Relaxed structures: Fd-3m Ge(110) on F-43m InSb(110)

4 cells of Ge(110) on 3 of InSb(110), with [1-10] along [1-1-2]; the film is strained by −0.1% and −0.1% in the plane and +0.2% along its normal. The learned potential PET-MAD placed the film on the substrate, for up to three pairs of terminations. DFT then relaxed up to 6 Å on each side of the interface, with the rest of the substrate held and the rest of the film rigid, and the same atoms of each slab alone.

The strained slab of Fd-3m Ge(110) alone (Ge88H8), relaxed in r2SCAN+rVV10:
96
Lattice="4.6157 6.5275 0 -9.2313 6.5275 0 0 0 35.84" pbc="T T F"
Ge -2.541 5.217 7.136
Ge -7.157 8.48 7.136
Ge -0.233 8.48 7.136
Ge -4.849 11.744 7.136
Ge -2.689 2.873 7.911
Ge -7.305 6.137 7.911
Ge -0.381 6.137 7.91
Ge -4.997 9.401 7.91
Ge 1.158 2.604 9.41
Ge -3.458 5.868 9.41
Ge 3.466 5.868 9.41
Ge -1.15 9.132 9.41
Ge -1.168 1.801 9.461
Ge -5.784 5.065 9.461
Ge 1.14 5.065 9.461
Ge -3.476 8.329 9.461
Ge -2.334 2.628 11.486
Ge -2.342 5.081 11.459
Ge -6.95 5.892 11.486
Ge -0.026 5.892 11.486
Ge -6.958 8.345 11.459
Ge -0.034 8.345 11.459
Ge -4.642 9.156 11.486
Ge -4.65 11.609 11.459
Ge -1.172 1.809 13.484
Ge 1.137 2.624 13.483
Ge -5.788 5.073 13.484
Ge 1.136 5.073 13.484
Ge -3.478 5.887 13.483
Ge 3.445 5.887 13.483
Ge -3.48 8.337 13.484
Ge -1.171 9.151 13.483
Ge -2.325 2.624 15.488
Ge -2.326 5.073 15.489
Ge -6.94 5.887 15.488
Ge -0.017 5.887 15.488
Ge -6.941 8.337 15.489
Ge -0.018 8.337 15.489
Ge -4.632 9.151 15.488
Ge -4.634 11.601 15.489
Ge -1.172 1.809 17.494
Ge 1.137 2.624 17.493
Ge -5.788 5.073 17.494
Ge 1.136 5.073 17.494
Ge -3.478 5.887 17.493
Ge 3.445 5.887 17.493
Ge -3.48 8.337 17.494
Ge -1.171 9.151 17.493
Ge -2.325 2.624 19.498
Ge -2.326 5.073 19.498
Ge -6.94 5.887 19.498
Ge -0.017 5.887 19.498
Ge -6.941 8.337 19.498
Ge -0.018 8.337 19.498
Ge -4.632 9.151 19.498
Ge -4.634 11.601 19.498
Ge -1.172 1.809 21.503
Ge 1.137 2.624 21.503
Ge -5.788 5.073 21.503
Ge 1.136 5.073 21.503
Ge -3.478 5.887 21.503
Ge 3.445 5.887 21.503
Ge -3.48 8.337 21.503
Ge -1.171 9.151 21.503
Ge -2.324 2.622 23.506
Ge -2.327 5.074 23.506
Ge -6.939 5.885 23.506
Ge -0.016 5.885 23.506
Ge -6.943 8.337 23.506
Ge -0.019 8.337 23.506
Ge -4.631 9.149 23.506
Ge -4.635 11.601 23.506
Ge -1.171 1.808 25.511
Ge 1.137 2.623 25.511
Ge -5.787 5.072 25.511
Ge 1.137 5.072 25.511
Ge -3.479 5.887 25.511
Ge 3.445 5.887 25.511
Ge -3.479 8.336 25.511
Ge -1.171 9.151 25.511
Ge -2.341 2.632 27.485
Ge -2.313 5.061 27.486
Ge -6.957 5.896 27.485
Ge -0.033 5.896 27.485
Ge -6.929 8.325 27.486
Ge -0.006 8.325 27.486
Ge -4.649 9.16 27.485
Ge -4.621 11.588 27.486
H -1.6 2.11 28.73
H 1.558 2.318 28.729
H -6.215 5.374 28.73
H 0.708 5.374 28.73
H -3.057 5.581 28.729
H 3.866 5.581 28.729
H -3.908 8.637 28.73
H -0.749 8.845 28.729
